Relaxed point defects in NbS3 (P-1)

Each is one defect in a periodic cell, named by the atoms that it adds and removes. Nearby atoms may have rearranged, and its site needn't be the most stable one. Unless it was free, the lattice is the bulk crystal's, which may come from another functional.

One Nb vacancy (Nb15S48, charge -5), loosely relaxed in r2SCAN+rVV10:
63
Lattice="-1.146 6.7322 9.1209 -1.1433 -6.7767 9.1034 9.9893 6.7524 0.0021" pbc="T T T"
S 4.63 2.518 1.723
S 9.686 6.006 1.818
Nb 5.672 4.37 3.208
S 3.234 0.779 3.971
S 8.08 7.537 3.988
S 3.172 4.249 4.167
S 8.173 4.241 4.174
S 0.691 2.446 4.913
S 0.702 -0.779 4.973
S 5.691 2.485 4.963
S 5.649 5.928 5.127
Nb 3.099 2.303 5.908
Nb 8.131 2.354 5.939
Nb 8.26 9.054 5.915
Nb 3.103 -0.63 5.961
Nb 3.198 6.07 5.992
Nb 8.275 6.129 5.961
S -0.779 -2.574 7.411
S 2.174 -2.571 7.438
S 4.177 4.146 7.429
S -0.771 4.214 7.416
S 4.337 0.862 7.496
S 2.167 4.213 7.454
S 7.204 4.246 7.468
S 7.025 7.611 7.495
S 7.21 10.905 7.47
S -0.387 0.856 7.566
S 1.789 0.855 7.575
S 7.108 0.846 7.692
S 2.227 7.61 7.724
S 4.278 7.608 7.672
S 5.527 -0.928 10.515
S 0.48 5.59 10.483
S 5.46 5.833 10.51
S 0.552 -4.027 10.587
S 3.494 -0.919 10.561
S 0.505 -0.844 10.628
S 3.42 5.857 10.634
S 0.547 2.478 10.742
S 8.47 5.872 10.658
S 8.521 9.309 10.667
S 3.513 2.507 10.783
S 5.526 2.504 10.791
S 8.53 2.603 10.754
S 5.511 9.258 10.791
Nb -0.463 -2.484 12.315
Nb 4.519 0.626 12.265
Nb -0.502 0.775 12.257
Nb 4.51 4.344 12.324
Nb 4.512 7.384 12.286
Nb -0.468 4.203 12.353
S 2.007 0.769 13.112
S 7.028 7.529 13.116
S 2.032 4.22 13.294
S 7.026 4.22 13.272
S 4.504 2.458 14.066
S -0.462 -0.806 14.209
S -0.463 2.437 14.174
S 4.556 5.902 14.248
Nb 2.072 2.33 15.052
Nb 7.01 6.048 15.096
S 3.038 4.211 16.556
S -1.981 0.833 16.799

One Nb vacancy (Nb15S48, charge -4, atomic moments summing to 0.8 μB), loosely relaxed in r2SCAN+rVV10:
63
Lattice="-1.146 6.7322 9.1209 -1.1433 -6.7767 9.1034 9.9893 6.7524 0.0021" pbc="T T T"
S 4.633 2.518 1.725
S 9.691 6.008 1.82
Nb 5.676 4.373 3.203
S 3.222 0.784 3.999
S 8.097 7.547 4.007
S 8.172 4.237 4.163
S 3.172 4.252 4.156
S 0.69 2.461 4.911
S 0.701 -0.797 4.973
S 5.688 2.494 4.965
S 5.656 5.922 5.13
Nb 3.106 2.345 5.912
Nb 8.135 2.359 5.94
Nb 8.253 9.092 5.918
Nb 3.103 -0.677 5.972
Nb 3.197 6.063 5.992
Nb 8.27 6.091 5.966
S -0.777 -2.579 7.432
S 4.343 0.861 7.449
S -0.768 4.221 7.435
S 4.178 4.153 7.444
S 2.172 -2.586 7.464
S -0.386 0.855 7.517
S 1.774 0.853 7.519
S 2.167 4.219 7.475
S 7.206 4.24 7.481
S 7.027 7.611 7.462
S 7.211 10.912 7.484
S 7.119 0.846 7.692
S 2.225 7.607 7.72
S 4.271 7.607 7.668
S 5.536 -0.92 10.518
S 0.482 5.59 10.488
S 5.451 5.84 10.512
S 0.54 -4.058 10.61
S 3.505 -0.91 10.559
S 0.503 -0.849 10.622
S 3.409 5.865 10.642
S 8.468 5.886 10.649
S 0.548 2.469 10.735
S 8.518 2.622 10.741
S 8.524 9.301 10.657
S 3.521 2.504 10.778
S 5.532 2.501 10.801
S 5.509 9.256 10.793
Nb -0.471 -2.477 12.309
Nb 4.525 0.628 12.272
Nb -0.501 0.775 12.259
Nb -0.469 4.191 12.344
Nb 4.508 4.347 12.321
Nb 4.51 7.386 12.295
S 2.01 0.767 13.114
S 7.024 7.529 13.12
S 2.031 4.213 13.283
S 7.023 4.227 13.264
S 4.509 2.465 14.069
S -0.463 -0.809 14.211
S -0.464 2.437 14.176
S 4.55 5.896 14.251
Nb 2.069 2.334 15.051
Nb 7.014 6.044 15.099
S 3.038 4.203 16.57
S -1.976 0.833 16.798

One interstitial Nb atom (Nb17S48, charge +5), loosely relaxed in r2SCAN+rVV10:
65
Lattice="-1.146 6.7322 9.1209 -1.1433 -6.7767 9.1034 9.9893 6.7524 0.0021" pbc="T T T"
S 4.677 2.54 1.538
S 9.616 5.892 1.585
Nb 0.636 0.961 3.04
Nb 5.663 4.21 3.193
S 3.18 0.877 4.044
S 3.184 4.207 4.07
S 8.202 4.204 4.117
S 8.174 7.536 4.167
S 0.728 -0.791 4.943
S 0.68 2.514 5.015
S 5.705 2.541 5.086
S 5.705 5.872 5.09
Nb 3.216 -0.846 5.889
Nb 3.203 2.552 5.937
Nb 3.203 5.86 5.941
Nb 8.185 9.355 5.958
Nb 8.264 2.636 6.069
Nb 8.264 5.775 6.072
S -0.103 -2.548 7.192
S 2.332 -2.551 7.531
S 2.194 0.819 7.516
S 4.209 0.821 7.525
S 7.208 0.817 7.528
S 2.157 4.203 7.536
S 2.196 7.583 7.531
S 4.211 7.58 7.536
S 7.201 7.585 7.531
S -0.78 0.858 7.585
S -0.748 4.201 7.591
S 4.184 4.202 7.604
S 7.227 10.95 7.678
S 7.091 4.198 7.757
Nb -1.025 -2.556 9.405
S 0.675 -4.121 10.629
S 0.674 -1.005 10.643
S 3.529 -0.896 10.647
S 0.5 2.472 10.625
S 5.47 2.468 10.647
S 0.497 5.9 10.632
S 5.566 -0.896 10.711
S 5.472 5.91 10.652
S 5.568 9.271 10.732
S 8.473 9.257 10.69
S 3.382 2.47 10.785
S 3.379 5.909 10.794
S 7.989 2.512 10.864
S 7.984 5.871 10.879
Nb -0.539 -2.566 12.23
Nb -0.512 0.686 12.162
Nb 4.508 4.189 12.242
Nb 4.533 0.761 12.297
Nb -0.46 4.178 12.288
Nb 4.532 7.606 12.307
S 2.034 0.763 13.157
S 2.029 4.183 13.158
S 6.977 4.186 13.169
S 7.028 7.609 13.285
S -0.465 -0.883 14.125
S -0.415 2.427 14.071
S 4.548 2.497 14.127
S 4.547 5.867 14.132
Nb 2.073 2.476 15.01
Nb 7.04 5.779 15.068
S 3.256 4.181 16.474
S -1.918 0.769 16.682

One interstitial Nb atom (Nb17S48, charge +4, atomic moments summing to 0.9 μB), loosely relaxed in r2SCAN+rVV10:
65
Lattice="-1.146 6.7322 9.1209 -1.1433 -6.7767 9.1034 9.9893 6.7524 0.0021" pbc="T T T"
S 4.671 2.537 1.544
S 9.619 5.913 1.514
Nb 0.627 0.887 3.071
Nb 5.661 4.213 3.192
S 3.179 0.87 4.053
S 3.182 4.212 4.067
S 8.203 4.228 4.101
S 8.171 7.525 4.198
S 0.725 -0.785 4.989
S 0.678 2.535 5.017
S 5.702 2.546 5.083
S 5.7 5.868 5.096
Nb 3.216 -0.843 5.902
Nb 3.198 2.558 5.935
Nb 3.205 5.859 5.944
Nb 8.186 9.397 5.966
Nb 8.271 2.664 6.052
Nb 8.259 5.737 6.095
S -0.09 -2.569 7.218
S 2.319 -2.557 7.526
S 2.204 0.831 7.529
S 4.221 0.829 7.523
S 7.218 0.816 7.494
S 2.156 4.207 7.538
S 2.19 7.591 7.516
S 4.207 7.595 7.525
S 7.203 7.587 7.525
S -0.78 0.854 7.555
S -0.752 4.195 7.638
S 4.183 4.204 7.611
S 7.225 10.949 7.713
S 7.089 4.173 7.779
Nb -1.03 -2.577 9.416
S 0.666 -1.016 10.614
S 3.535 -0.888 10.647
S 0.497 5.938 10.577
S 0.668 -4.134 10.662
S 5.57 -0.894 10.72
S 0.497 2.469 10.667
S 5.501 2.461 10.662
S 5.483 5.913 10.653
S 5.564 9.272 10.73
S 8.474 9.264 10.739
S 3.387 2.47 10.79
S 3.379 5.912 10.797
S 7.989 2.474 10.863
S 7.973 5.865 10.861
Nb -0.549 -2.552 12.216
Nb -0.523 0.638 12.15
Nb 4.513 4.191 12.234
Nb 4.541 0.761 12.307
Nb -0.454 4.28 12.264
Nb 4.537 7.604 12.312
S 2.038 0.756 13.155
S 2.03 4.206 13.152
S 6.976 4.182 13.152
S 7.024 7.594 13.296
S -0.418 2.437 14.02
S -0.459 -0.895 14.129
S 4.544 2.507 14.126
S 4.546 5.86 14.134
Nb 2.06 2.483 14.988
Nb 7.041 5.73 15.074
S 3.257 4.176 16.463
S -1.912 0.774 16.634

One interstitial S atom (Nb16S49, charge +2), loosely relaxed in r2SCAN+rVV10:
65
Lattice="-1.146 6.7322 9.1209 -1.1433 -6.7767 9.1034 9.9893 6.7524 0.0021" pbc="T T T"
S 2.254 1.502 1.39
S 9.665 5.824 1.426
S 4.759 2.497 1.632
Nb 0.716 0.558 3.114
Nb 5.685 4.369 3.183
S 3.15 4.228 4.019
S 8.171 7.551 3.953
S 3.2 0.71 4.1
S 8.13 4.286 4.181
S 0.698 2.483 4.888
S 5.645 2.502 4.976
S 5.658 5.938 5.116
S 0.71 -0.82 5.166
Nb 3.165 2.497 5.855
Nb 8.18 9.147 5.892
Nb 3.195 -0.878 6.035
Nb 8.14 2.39 5.952
Nb 3.19 5.883 5.958
Nb 8.147 6.113 5.964
S -0.79 -2.477 7.332
S -0.779 4.188 7.431
S 4.219 4.146 7.482
S 2.2 4.166 7.549
S 7.205 4.242 7.53
S 2.182 7.562 7.506
S 7.208 10.952 7.505
S 2.216 -2.623 7.602
S -0.811 0.906 7.649
S 2.173 0.856 7.561
S 4.191 0.87 7.551
S 4.198 7.574 7.553
S 7.156 0.888 7.733
S 7.171 7.674 7.676
S 0.145 -3.531 10.188
S 3.507 -0.905 10.543
S 5.517 -0.888 10.525
S 8.501 5.959 10.534
S 0.522 -0.684 10.649
S 0.52 5.555 10.618
S 3.509 5.868 10.581
S 5.52 5.876 10.551
S 5.459 2.532 10.713
S 3.452 2.521 10.821
S 8.464 9.274 10.835
S 0.479 2.484 10.883
S 8.339 2.57 10.921
S 5.634 9.298 10.878
Nb 4.514 0.652 12.243
Nb -0.548 -2.31 12.296
Nb -0.563 0.69 12.348
Nb 4.54 4.354 12.314
Nb 4.535 7.403 12.289
Nb -0.573 4.294 12.392
S 2.014 0.756 13.169
S 2.018 4.23 13.229
S 6.985 7.515 13.176
S 7.005 4.297 13.28
S 4.532 2.469 14.07
S -0.471 2.468 14.173
S -0.447 -0.83 14.294
S 4.521 5.903 14.276
Nb 2.054 2.467 15.007
Nb 7.025 6.065 15.151
S 3.092 4.116 16.663
S -1.972 0.888 16.838

One interstitial S atom (Nb16S49, charge +4), loosely relaxed in r2SCAN+rVV10:
65
Lattice="-1.146 6.7322 9.1209 -1.1433 -6.7767 9.1034 9.9893 6.7524 0.0021" pbc="T T T"
S 4.609 2.546 1.561
S 9.241 5.723 1.831
Nb 0.707 0.705 2.945
Nb 5.615 4.234 3.192
S 3.157 0.855 3.993
S 8.176 7.601 4.007
S 8.091 4.189 4.084
S 3.143 4.276 4.151
S 0.649 2.477 4.909
S 0.654 -0.833 4.984
S 5.607 2.509 5.038
S 5.671 5.946 5.039
Nb 3.137 -0.693 5.931
Nb 3.119 2.402 5.928
Nb 8.085 2.525 5.927
Nb 8.165 5.939 5.887
Nb 8.187 9.268 5.888
Nb 3.193 6.089 5.955
S 2.157 -2.541 7.435
S -0.842 -2.532 7.501
S -0.762 0.845 7.464
S -0.817 4.234 7.525
S 4.152 4.207 7.457
S 2.148 4.259 7.456
S 7.13 4.261 7.533
S 7.211 7.613 7.539
S 7.157 10.951 7.522
S 7.188 0.836 7.635
S 4.19 0.857 7.595
S 4.272 7.619 7.632
S 2.181 0.849 7.694
S 2.267 7.642 7.675
S 0.383 6.839 9.779
S 0.514 -0.833 10.603
S 0.431 2.461 10.609
S 5.517 2.544 10.648
S 3.563 5.852 10.642
S 8.486 5.911 10.582
S 8.413 9.191 10.646
S 3.441 -0.86 10.722
S 5.566 -0.902 10.693
S 3.501 2.537 10.706
S 8.544 2.576 10.66
S 5.608 5.907 10.729
S 5.48 9.29 10.675
S 0.555 -4.008 10.863
S 1.055 5.552 11.108
Nb 4.534 0.81 12.242
Nb -0.515 -2.334 12.326
Nb -0.518 0.767 12.252
Nb -0.581 4.07 12.272
Nb 4.517 4.232 12.312
Nb 4.489 7.564 12.262
S 2.01 0.831 13.098
S 6.997 4.243 13.179
S 6.972 7.584 13.167
S 2.023 4.175 13.258
S 4.541 2.487 14.133
S -0.478 -0.786 14.237
S -0.511 2.481 14.172
S 4.494 5.923 14.171
Nb 2.056 2.365 15.045
Nb 6.995 5.927 15.052
S -1.944 0.881 16.52
S 3.015 4.224 16.58

One interstitial S atom (Nb16S49, charge -4), loosely relaxed in r2SCAN+rVV10:
65
Lattice="-1.146 6.7322 9.1209 -1.1433 -6.7767 9.1034 9.9893 6.7524 0.0021" pbc="T T T"
S 4.498 2.577 1.72
S 2.045 2.68 1.827
S 9.211 5.685 1.806
Nb 0.666 0.775 2.83
Nb 5.618 4.388 3.2
S 3.163 0.822 4.023
S 8.172 7.554 3.971
S 8.093 4.189 4.22
S 3.151 4.302 4.213
S 0.655 -0.78 4.942
S 0.664 2.442 4.91
S 5.596 2.496 4.959
S 5.674 5.993 5.115
Nb 8.202 6.085 5.945
Nb 8.202 9.132 5.893
Nb 3.191 -0.622 5.998
Nb 3.181 2.347 5.964
Nb 8.003 2.35 5.968
Nb 3.166 6.123 5.977
S -0.832 -2.576 7.426
S 2.171 -2.52 7.426
S 4.173 4.228 7.436
S 1.967 0.868 7.524
S 2.162 4.233 7.477
S -0.824 4.263 7.451
S 7.153 4.281 7.496
S 7.157 10.924 7.451
S -0.723 0.879 7.612
S 4.52 0.878 7.618
S 6.7 0.873 7.637
S 7.203 7.633 7.638
S 2.195 7.699 7.654
S 4.219 7.656 7.661
S 0.238 6.746 9.623
S 3.572 5.834 10.529
S 0.546 -0.861 10.568
S 3.46 -0.874 10.568
S 5.578 -0.948 10.571
S 0.445 2.493 10.595
S 5.605 5.91 10.569
S 8.517 5.86 10.592
S 8.415 9.193 10.648
S 5.593 2.54 10.748
S 8.201 2.578 10.84
S 3.49 2.539 10.862
S 5.54 9.29 10.876
S 1.013 5.62 11.083
Nb 4.563 0.652 12.212
Nb -0.483 0.768 12.227
Nb 4.481 7.424 12.241
Nb -0.461 -2.463 12.253
Nb -0.59 4.102 12.276
Nb 4.568 4.364 12.297
S 2.016 0.797 13.083
S 7.01 7.548 13.14
S 2.045 4.229 13.296
S 7.019 4.302 13.293
S -0.471 2.474 14.126
S 4.557 2.462 14.06
S -0.466 -0.843 14.165
S 4.495 5.942 14.211
Nb 2.069 2.359 15.009
Nb 6.924 6.121 15.142
S -1.78 0.922 16.49
S 3.033 4.202 16.566

Nb in place of one S atom (Nb17S47, charge +1), loosely relaxed in r2SCAN+rVV10:
64
Lattice="-1.146 6.7322 9.1209 -1.1433 -6.7767 9.1034 9.9893 6.7524 0.0021" pbc="T T T"
S 9.646 5.827 1.378
S 4.601 2.539 1.663
S 6.767 5.869 1.66
Nb 0.668 0.645 3.063
Nb 5.686 4.2 3.238
S 3.142 0.795 4.013
S 8.198 7.538 3.984
S 3.186 4.221 4.147
S 8.169 4.221 4.14
S 0.646 2.521 4.852
S 0.646 -0.863 5.017
S 5.655 2.458 5.069
S 5.713 5.958 5.072
Nb 3.012 2.347 5.946
Nb 8.188 2.358 5.918
Nb 3.207 6.067 5.943
Nb 8.274 9.082 5.919
Nb 3.031 -0.68 5.995
Nb 8.264 6.082 5.976
S 4.134 4.157 7.431
S 2.129 4.251 7.443
S 7.217 10.918 7.422
S 2.145 -2.598 7.475
S -0.779 -2.501 7.49
S 1.61 0.841 7.518
S -0.769 4.114 7.482
S 7.207 4.236 7.452
S 7.155 0.836 7.645
S 4.256 7.593 7.648
S 2.233 7.585 7.689
S 3.854 0.857 7.762
S 7.602 7.625 7.819
Nb -0.353 0.864 9.3
S 0.516 5.817 10.464
S 3.556 -0.916 10.642
S 0.898 -0.831 10.641
S 5.485 5.86 10.617
S 8.213 5.965 10.627
S 0.532 -4.238 10.695
S 3.514 2.538 10.681
S 5.607 2.525 10.748
S 8.514 2.523 10.703
S 8.23 9.2 10.741
S 5.537 9.274 10.662
S 0.884 2.489 10.764
S 3.428 5.861 10.798
Nb -0.46 -2.355 12.13
Nb -0.446 0.761 12.154
Nb 4.532 0.802 12.232
Nb -0.468 4.258 12.198
Nb 4.538 4.208 12.347
Nb 4.537 7.558 12.264
S 2.06 0.802 13.099
S 7.009 7.554 13.104
S 7.021 4.218 13.232
S 2.036 4.217 13.274
S -0.456 -0.823 14.116
S -0.459 2.449 14.083
S 4.575 2.436 14.164
S 4.515 5.932 14.195
Nb 2.044 2.336 15.042
Nb 7.036 6.041 15.043
S 3.004 4.22 16.558
S -1.952 0.816 16.764

Nb in place of one S atom (Nb17S47, charge +3), loosely relaxed in r2SCAN+rVV10:
64
Lattice="-1.146 6.7322 9.1209 -1.1433 -6.7767 9.1034 9.9893 6.7524 0.0021" pbc="T T T"
S 9.644 5.848 1.421
S 4.575 2.533 1.655
S 6.761 5.88 1.659
Nb 0.667 0.681 3.097
Nb 5.655 4.201 3.216
S 3.139 0.801 4.018
S 8.196 7.552 4.038
S 3.174 4.22 4.132
S 8.158 4.205 4.065
S 0.643 2.539 4.888
S 0.64 -0.874 5.019
S 5.653 2.481 5.069
S 5.709 5.942 5.072
Nb 3.035 2.371 5.942
Nb 8.193 2.478 5.909
Nb 8.253 5.938 5.943
Nb 3.208 6.057 5.942
Nb 8.27 9.218 5.892
Nb 3.047 -0.704 5.98
S 4.144 4.161 7.436
S 2.155 -2.601 7.484
S 1.718 0.854 7.534
S -0.761 4.143 7.529
S 7.2 4.222 7.514
S 2.142 4.255 7.457
S 7.214 10.923 7.494
S -0.773 -2.495 7.564
S 7.167 0.825 7.553
S 4.272 7.587 7.631
S 2.247 7.583 7.698
S 7.636 7.594 7.728
S 3.849 0.847 7.77
Nb -0.331 0.845 9.331
S 0.517 5.84 10.507
S 3.554 -0.898 10.642
S 5.455 5.87 10.618
S 5.485 9.266 10.649
S 0.529 -4.251 10.666
S 0.911 -0.819 10.69
S 0.9 2.49 10.735
S 3.52 2.524 10.673
S 8.505 2.506 10.675
S 8.204 5.995 10.681
S 8.227 9.185 10.729
S 5.61 2.517 10.761
S 3.412 5.867 10.783
Nb -0.46 -2.389 12.107
Nb -0.449 0.797 12.163
Nb -0.457 4.208 12.192
Nb 4.53 0.806 12.252
Nb 4.511 4.206 12.325
Nb 4.514 7.559 12.276
S 2.046 0.811 13.11
S 7.015 4.215 13.158
S 6.993 7.568 13.159
S 2.026 4.205 13.262
S -0.464 -0.856 14.095
S -0.467 2.467 14.101
S 4.575 2.455 14.17
S 4.512 5.913 14.194
Nb 7.039 5.92 15.024
Nb 2.052 2.342 15.052
S 3.012 4.223 16.562
S -1.937 0.802 16.654

Nb in place of one S atom (Nb17S47, charge +5, atomic moments summing to 1.7 μB), loosely relaxed in r2SCAN+rVV10:
64
Lattice="-1.146 6.7322 9.1209 -1.1433 -6.7767 9.1034 9.9893 6.7524 0.0021" pbc="T T T"
S 9.635 5.892 1.518
S 4.569 2.501 1.634
Nb 5.665 4.201 3.132
Nb 0.636 0.836 3.168
S 8.163 4.114 3.91
S 3.159 4.22 4.015
S 3.109 0.834 4.115
S 8.151 7.587 4.107
S 0.63 -0.948 4.937
S 0.63 2.615 4.944
S 5.617 2.553 5.056
S 5.668 5.88 5.063
Nb 8.135 5.647 5.821
Nb 8.135 9.524 5.827
Nb 3.079 -0.957 5.925
Nb 3.079 2.622 5.93
Nb 8.124 2.665 5.927
Nb 3.154 5.804 5.948
S 8.509 7.581 7.334
S 1.904 0.829 7.412
S 7.116 0.827 7.447
S 2.197 7.585 7.526
S 4.21 7.581 7.476
S 2.135 -2.562 7.63
S -0.83 -2.521 7.603
S 3.933 0.829 7.569
S -0.832 4.181 7.614
S 2.137 4.219 7.644
S 4.151 4.185 7.594
S 7.153 4.273 7.659
S 7.152 10.888 7.669
Nb -0.265 0.824 9.469
S 0.524 -4.254 10.623
S 3.559 -0.856 10.632
S 3.565 2.485 10.633
S 8.494 2.513 10.618
S 0.519 5.888 10.638
S 5.467 5.915 10.625
S 5.47 9.221 10.633
S 5.616 -0.863 10.729
S 5.619 2.49 10.738
S 8.223 6.026 10.729
S 8.223 9.112 10.735
S 0.935 -0.796 10.833
S 0.938 2.428 10.844
S 3.42 5.905 10.755
Nb -0.477 -2.441 12.101
Nb -0.476 4.072 12.113
Nb 4.521 4.203 12.244
Nb -0.47 0.81 12.323
Nb 4.539 0.809 12.291
Nb 4.507 7.563 12.327
S 7.017 4.286 13.022
S 2.015 4.181 13.128
S 2.042 0.81 13.253
S 6.981 7.564 13.282
S -0.488 -0.946 14.135
S -0.488 2.564 14.139
S 4.525 2.513 14.17
S 4.472 5.841 14.173
Nb 6.979 5.727 15.044
Nb 2.01 2.589 15.055
S -2.014 0.808 16.56
S 3.004 4.203 16.706

Nb in place of one S atom (Nb17S47, charge +7, atomic moments summing to 1.7 μB), loosely relaxed in r2SCAN+rVV10:
64
Lattice="-1.146 6.7322 9.1209 -1.1433 -6.7767 9.1034 9.9893 6.7524 0.0021" pbc="T T T"
S 9.635 5.868 1.522
S 4.568 2.517 1.627
S 6.762 5.891 1.631
Nb 0.631 0.835 3.14
Nb 5.661 4.192 3.16
S 8.162 4.103 3.957
S 3.104 0.834 4.073
S 3.158 4.217 4.065
S 8.146 7.588 4.062
S 0.627 -0.923 4.936
S 0.627 2.59 4.941
S 5.617 2.518 5.062
S 5.668 5.909 5.058
Nb 8.13 5.709 5.8
Nb 8.132 9.464 5.807
Nb 3.072 -0.869 5.923
Nb 3.072 2.535 5.927
Nb 8.119 2.545 5.945
Nb 3.162 5.893 5.95
S 8.513 7.581 7.364
S -0.833 -2.534 7.533
S 1.888 0.829 7.455
S 7.109 0.825 7.54
S -0.835 4.194 7.548
S 4.148 4.18 7.528
S 4.235 7.581 7.522
S 2.133 -2.564 7.562
S 3.921 0.829 7.624
S 2.133 4.222 7.574
S 7.144 4.265 7.59
S 2.216 7.583 7.591
S 7.143 10.896 7.6
Nb -0.241 0.826 9.481
S 0.525 -4.241 10.628
S 3.559 -0.877 10.632
S 3.566 2.506 10.636
S 8.494 2.535 10.618
S 0.519 5.874 10.641
S 5.461 5.901 10.626
S 5.465 9.234 10.636
S 5.623 2.512 10.744
S 3.418 5.887 10.747
S 8.233 6.022 10.734
S 8.235 9.119 10.743
S 0.944 -0.808 10.843
S 0.947 2.443 10.856
Nb -0.473 -2.433 12.125
Nb -0.472 4.064 12.141
Nb -0.465 0.811 12.315
Nb 4.54 0.809 12.259
Nb 4.518 4.212 12.273
Nb 4.498 7.562 12.298
S 7.016 4.296 13.068
S 2.046 0.812 13.213
S 2.016 4.183 13.181
S 6.978 7.564 13.228
S -0.489 -0.915 14.149
S -0.488 2.532 14.156
S 4.526 2.484 14.165
S 4.472 5.876 14.18
Nb 2.018 2.5 15.06
Nb 6.975 5.843 15.061
S 3.003 4.209 16.639
S -2.013 0.807 16.653

Nb in place of one S atom (Nb17S47, charge -1), loosely relaxed in r2SCAN+rVV10:
64
Lattice="-1.146 6.7322 9.1209 -1.1433 -6.7767 9.1034 9.9893 6.7524 0.0021" pbc="T T T"
S 9.646 5.825 1.389
S 4.586 2.534 1.777
Nb 0.669 0.637 3.076
Nb 5.683 4.361 3.216
S 3.135 0.758 4.012
S 8.203 7.498 3.991
S 8.171 4.248 4.141
S 3.175 4.258 4.154
S 0.64 2.523 4.851
S 0.65 -0.865 5.033
S 5.649 2.458 4.995
S 5.725 5.966 5.154
Nb 3.03 2.345 5.93
Nb 8.158 2.362 5.902
Nb 8.241 9.09 5.898
Nb 3.035 -0.67 6.016
Nb 3.208 6.079 5.966
Nb 8.275 6.084 6.002
S 4.139 4.144 7.416
S 7.209 10.917 7.417
S 2.152 -2.604 7.476
S -0.774 -2.52 7.496
S 1.588 0.848 7.53
S -0.775 4.094 7.485
S 2.136 4.244 7.452
S 7.209 4.237 7.459
S 3.903 0.879 7.738
S 7.148 0.853 7.658
S 2.229 7.616 7.688
S 4.253 7.621 7.659
S 7.613 7.642 7.826
Nb -0.342 0.873 9.316
S 3.574 -0.926 10.522
S 0.515 5.816 10.472
S 5.463 5.853 10.493
S 5.616 -0.926 10.597
S 0.895 -0.825 10.641
S 3.427 5.842 10.645
S 8.207 5.979 10.628
S 0.533 -4.236 10.706
S 8.51 2.525 10.713
S 5.476 9.259 10.737
S 0.89 2.478 10.786
S 3.577 2.514 10.757
S 8.223 9.194 10.763
S 5.622 2.51 10.857
Nb -0.463 -2.343 12.142
Nb 4.547 0.626 12.24
Nb -0.448 0.755 12.168
Nb -0.467 4.261 12.21
Nb 4.54 4.353 12.318
Nb 4.524 7.389 12.262
S 2.06 0.772 13.103
S 7.008 7.529 13.107
S 7.031 4.254 13.23
S 2.033 4.243 13.271
S -0.46 -0.821 14.137
S 4.58 2.435 14.093
S -0.464 2.451 14.085
S 4.513 5.936 14.263
Nb 2.065 2.339 15.023
Nb 7.03 6.05 15.061
S 3.011 4.216 16.544
S -1.953 0.84 16.757

Nb in place of one S atom (Nb17S47, charge -3), loosely relaxed in r2SCAN+rVV10:
64
Lattice="-1.146 6.7322 9.1209 -1.1433 -6.7767 9.1034 9.9893 6.7524 0.0021" pbc="T T T"
S 9.653 5.838 1.394
S 4.575 2.528 1.778
Nb 0.654 0.64 3.107
Nb 5.67 4.371 3.19
S 8.176 7.496 3.954
S 3.139 0.767 4.093
S 8.162 4.249 4.121
S 3.166 4.215 4.201
S 0.609 2.522 4.868
S 5.677 2.491 4.951
S 0.63 -0.855 5.063
S 5.702 5.968 5.127
Nb 8.141 2.354 5.9
Nb 8.192 9.072 5.866
Nb 3.205 6.07 5.975
Nb 8.226 6.09 5.962
Nb 3.093 -0.613 6.136
Nb 3.094 2.299 6.065
S 7.179 4.237 7.439
S 7.183 10.915 7.42
S 2.154 -2.597 7.485
S -0.803 -2.506 7.48
S 1.545 0.872 7.545
S 4.495 0.871 7.516
S -0.802 4.072 7.461
S 2.143 4.245 7.47
S 4.156 4.175 7.487
S 7.07 0.859 7.638
S 4.277 7.624 7.635
S 2.251 7.617 7.707
S 7.611 7.636 7.85
Nb -0.354 0.866 9.317
S 3.529 -0.912 10.5
S 0.525 5.828 10.504
S 5.466 5.864 10.487
S 5.59 -0.917 10.563
S 3.415 5.858 10.637
S 8.201 5.962 10.614
S 0.533 -4.246 10.73
S 0.891 -0.829 10.662
S 3.523 2.505 10.736
S 8.509 2.515 10.709
S 5.475 9.257 10.73
S 0.895 2.473 10.814
S 5.594 2.51 10.83
S 8.226 9.203 10.753
Nb -0.483 -2.357 12.154
Nb 4.519 0.628 12.213
Nb -0.474 0.747 12.164
Nb -0.477 4.28 12.231
Nb 4.523 4.35 12.292
Nb 4.522 7.388 12.266
S 2.043 0.763 13.111
S 7.005 7.522 13.103
S 7.016 4.247 13.216
S 2.021 4.287 13.318
S -0.466 -0.828 14.141
S 4.551 2.434 14.066
S -0.471 2.453 14.08
S 4.535 5.897 14.231
Nb 2.056 2.342 15.025
Nb 7.007 6.051 15.066
S 3.023 4.185 16.599
S -1.914 0.832 16.707

Nb in place of one S atom (Nb17S47, charge +6, atomic moments summing to 0.8 μB), loosely relaxed in r2SCAN+rVV10:
64
Lattice="-1.146 6.7322 9.1209 -1.1433 -6.7767 9.1034 9.9893 6.7524 0.0021" pbc="T T T"
S 9.634 5.881 1.517
S 4.57 2.509 1.634
S 6.76 5.904 1.623
Nb 5.668 4.199 3.147
Nb 0.627 0.834 3.151
S 8.163 4.112 3.925
S 3.111 0.834 4.071
S 3.16 4.219 4.052
S 8.151 7.586 4.098
S 0.632 -0.932 4.939
S 0.632 2.599 4.943
S 5.619 2.537 5.058
S 5.67 5.9 5.061
Nb 8.136 5.657 5.824
Nb 8.137 9.514 5.829
Nb 3.081 -0.877 5.913
Nb 3.08 2.542 5.918
Nb 8.125 2.656 5.939
Nb 3.16 5.89 5.941
S 8.496 7.58 7.348
S 1.902 0.828 7.44
S 7.119 0.826 7.466
S 4.154 4.184 7.519
S 4.227 7.581 7.516
S 2.139 -2.563 7.556
S -0.827 -2.514 7.603
S 3.934 0.829 7.61
S -0.83 4.176 7.615
S 2.138 4.221 7.568
S 2.207 7.583 7.579
S 7.155 4.277 7.661
S 7.152 10.883 7.669
Nb -0.282 0.823 9.481
S 0.52 -4.244 10.621
S 3.564 -0.868 10.628
S 3.567 2.496 10.632
S 8.491 2.523 10.619
S 0.516 5.878 10.634
S 5.471 5.908 10.63
S 5.475 9.229 10.639
S 5.619 2.5 10.735
S 8.21 6.021 10.74
S 8.212 9.118 10.747
S 0.923 -0.799 10.842
S 0.925 2.433 10.85
S 3.421 5.897 10.755
Nb -0.482 -2.439 12.116
Nb -0.481 4.072 12.13
Nb -0.489 0.81 12.325
Nb 4.55 0.809 12.273
Nb 4.523 4.205 12.259
Nb 4.517 7.563 12.313
S 7.017 4.287 13.037
S 2.04 0.811 13.209
S 2.016 4.182 13.166
S 6.978 7.564 13.286
S -0.488 -0.933 14.144
S -0.488 2.551 14.15
S 4.527 2.494 14.167
S 4.473 5.857 14.175
Nb 2.017 2.502 15.05
Nb 6.98 5.735 15.056
S -2.012 0.809 16.577
S 3.009 4.205 16.63
